Relaxed surfaces of Ga5Al7Mo16B16 (Cmm2)

Miller indices refer to the conventional cell with roughly a = 6.2 Å, b = 6.3 Å, c = 25.6 Å. A slab's termination, or an adsorbate's site, needn't be the most stable one. Unless it was free, the lattice is the bulk crystal's, which may come from another functional.

A (001) slab (7 Al, 16 B, 5 Ga and 16 Mo atoms), relaxed in RPBE with the first 22 atoms held:
44
Lattice="4.407 0 0 -0.0969 4.4059 0 0 0 40.6211" pbc="T T F"
Ga 2.203 0 6.311
Ga -0.048 2.203 6.311
Al 0 0 8.142
Al 2.155 2.203 8.142
Mo 2.203 0 9.835
Mo -0.048 2.203 9.835
B 0 0 10.548
B 2.155 2.203 10.55
B 1.077 1.101 11.551
B 3.233 3.305 11.551
Mo 3.281 1.101 12.314
Mo 1.029 3.305 12.314
Mo 1.077 1.101 14.089
Mo 3.233 3.305 14.089
B 3.281 1.101 14.851
B 1.029 3.304 14.851
B 2.203 0 15.847
B -0.048 2.203 15.847
Mo 0 0 16.584
Mo 2.155 2.203 16.584
Al 2.203 0 18.271
Al -0.048 2.203 18.271
Ga 0 0 20.042
Ga 2.155 2.203 20.042
Al 2.203 0 21.811
Al -0.048 2.203 21.811
Mo 0 0 23.496
Mo 2.155 2.203 23.497
B 2.203 0 24.235
B -0.048 2.203 24.235
B 3.281 1.101 25.231
B 1.029 3.305 25.231
Mo 1.077 1.101 25.993
Mo 3.233 3.305 25.993
Mo 3.283 1.099 27.768
Mo 1.027 3.307 27.768
B 1.073 1.097 28.533
B 3.237 3.309 28.533
B 0 0 29.542
B 2.155 2.203 29.521
Mo 2.203 0 30.242
Mo -0.048 2.203 30.242
Al 2.155 2.203 31.884
Ga 0 0 32.137

A (001) slab with CO added as an adsorbate (14 Al, 32 B, 1 C, 10 Ga, 32 Mo and 1 O atoms), relaxed in RPBE with the first 44 atoms held:
90
Lattice="4.31 4.4059 0 -4.5039 4.4059 0 0 0 40.6211" pbc="T T F"
Ga -0.048 2.203 6.311
Ga -2.3 4.406 6.311
Ga 2.107 4.406 6.311
Ga -0.145 6.609 6.311
Al 0 0 8.142
Al -2.252 2.203 8.142
Al 2.155 2.203 8.142
Al -0.097 4.406 8.142
Mo -0.048 2.203 9.835
Mo -2.3 4.406 9.835
Mo 2.107 4.406 9.835
Mo -0.145 6.609 9.835
B 0 0 10.548
B -2.252 2.203 10.55
B 2.155 2.203 10.55
B -0.097 4.406 10.548
B 1.077 1.101 11.551
B -1.174 3.305 11.551
B 3.233 3.305 11.551
B 0.98 5.507 11.551
Mo -1.126 1.101 12.314
Mo -3.378 3.305 12.314
Mo 1.029 3.305 12.314
Mo -1.223 5.507 12.314
Mo 1.077 1.101 14.089
Mo -1.174 3.305 14.089
Mo 3.233 3.305 14.089
Mo 0.98 5.507 14.089
B -1.126 1.101 14.851
B -3.378 3.304 14.851
B 1.029 3.304 14.851
B -1.223 5.507 14.851
B -0.048 2.203 15.847
B -2.3 4.406 15.847
B 2.107 4.406 15.847
B -0.145 6.609 15.847
Mo 0 0 16.584
Mo -2.252 2.203 16.584
Mo 2.155 2.203 16.584
Mo -0.097 4.406 16.584
Al -0.048 2.203 18.271
Al -2.3 4.406 18.271
Al 2.107 4.406 18.271
Al -0.145 6.609 18.271
Ga -0.001 0.027 20.015
Ga -2.252 2.23 20.015
Ga 2.155 2.232 20.014
Ga -0.096 4.433 20.014
Al -0.048 2.258 21.762
Al -2.3 4.461 21.761
Al 2.105 4.46 21.762
Al -0.146 6.663 21.762
Mo 0.001 0.064 23.444
Mo -2.252 2.266 23.445
Mo 2.154 2.265 23.446
Mo -0.097 4.468 23.447
B -0.05 2.265 24.187
B -2.301 4.469 24.186
B 2.107 4.466 24.184
B -0.144 6.671 24.184
B -1.126 1.162 25.177
B -3.378 3.367 25.177
B 1.028 3.366 25.181
B -1.223 5.57 25.179
Mo 1.075 1.164 25.942
Mo -1.179 3.367 25.941
Mo 3.237 3.365 25.938
Mo 0.982 5.569 25.936
Mo -1.132 1.159 27.71
Mo -3.384 3.359 27.719
Mo 1.036 3.372 27.711
Mo -1.22 5.575 27.712
B 1.075 1.162 28.468
B -1.171 3.363 28.474
B 3.229 3.368 28.498
B 0.979 5.575 28.49
B -0.095 4.472 29.447
B -0.003 0.057 29.482
B -2.256 2.262 29.478
B 2.16 2.263 29.489
Mo -0.046 2.218 30.176
Mo -2.268 4.471 30.186
Mo 2.072 4.462 30.22
Mo -0.145 6.703 30.215
Al -2.151 2.317 31.92
Ga -0.102 4.544 31.851
Al 1.994 2.235 31.996
Ga -0.132 8.642 32.045
C 0.131 1.751 32.597
O -0.929 2.322 33.304

A (001) slab with CO added as an adsorbate (14 Al, 32 B, 1 C, 10 Ga, 32 Mo and 1 O atoms), relaxed in RPBE with the first 44 atoms held:
90
Lattice="4.31 4.4059 0 -4.5039 4.4059 0 0 0 40.6211" pbc="T T F"
Ga -0.048 2.203 6.311
Ga -2.3 4.406 6.311
Ga 2.107 4.406 6.311
Ga -0.145 6.609 6.311
Al 0 0 8.142
Al -2.252 2.203 8.142
Al 2.155 2.203 8.142
Al -0.097 4.406 8.142
Mo -0.048 2.203 9.835
Mo -2.3 4.406 9.835
Mo 2.107 4.406 9.835
Mo -0.145 6.609 9.835
B 0 0 10.548
B -2.252 2.203 10.55
B 2.155 2.203 10.55
B -0.097 4.406 10.548
B 1.077 1.101 11.551
B -1.174 3.305 11.551
B 3.233 3.305 11.551
B 0.98 5.507 11.551
Mo -1.126 1.101 12.314
Mo -3.378 3.305 12.314
Mo 1.029 3.305 12.314
Mo -1.223 5.507 12.314
Mo 1.077 1.101 14.089
Mo -1.174 3.305 14.089
Mo 3.233 3.305 14.089
Mo 0.98 5.507 14.089
B -1.126 1.101 14.851
B -3.378 3.304 14.851
B 1.029 3.304 14.851
B -1.223 5.507 14.851
B -0.048 2.203 15.847
B -2.3 4.406 15.847
B 2.107 4.406 15.847
B -0.145 6.609 15.847
Mo 0 0 16.584
Mo -2.252 2.203 16.584
Mo 2.155 2.203 16.584
Mo -0.097 4.406 16.584
Al -0.048 2.203 18.271
Al -2.3 4.406 18.271
Al 2.107 4.406 18.271
Al -0.145 6.609 18.271
Ga 0 0 20.012
Ga -2.252 2.203 20.014
Ga 2.155 2.203 20.01
Ga -0.097 4.406 20.011
Al -0.047 2.202 21.754
Al -2.3 4.407 21.754
Al 2.107 4.404 21.754
Al -0.146 6.608 21.754
Mo -2.252 2.202 23.433
Mo -4.503 4.405 23.438
Mo -0.096 4.405 23.439
Mo -2.348 6.608 23.437
B -0.048 2.202 24.176
B -2.3 4.405 24.176
B 2.107 4.406 24.176
B -0.144 6.609 24.176
B -1.126 1.101 25.17
B -3.377 3.304 25.17
B 1.03 3.303 25.17
B -1.223 5.507 25.17
Mo -1.173 3.304 25.929
Mo -3.427 5.506 25.931
Mo 0.98 5.506 25.929
Mo -1.27 7.71 25.931
Mo -1.125 1.1 27.712
Mo -3.378 3.304 27.712
Mo 1.026 3.307 27.704
Mo -1.219 5.503 27.704
B -1.17 3.308 28.476
B -3.431 5.502 28.465
B 0.977 5.503 28.476
B -1.266 7.715 28.464
B -2.349 6.608 29.438
B -2.251 2.202 29.465
B -4.504 4.405 29.481
B -0.096 4.405 29.467
Mo -0.037 2.203 30.187
Mo -2.3 4.416 30.186
Mo 2.107 4.395 30.186
Mo -0.155 6.608 30.186
Al -2.251 2.202 31.838
Al -2.347 6.608 31.854
Ga -0.096 4.406 31.973
Ga -0.194 8.81 32.044
C -2.338 6.61 33.894
O -2.337 6.609 35.047
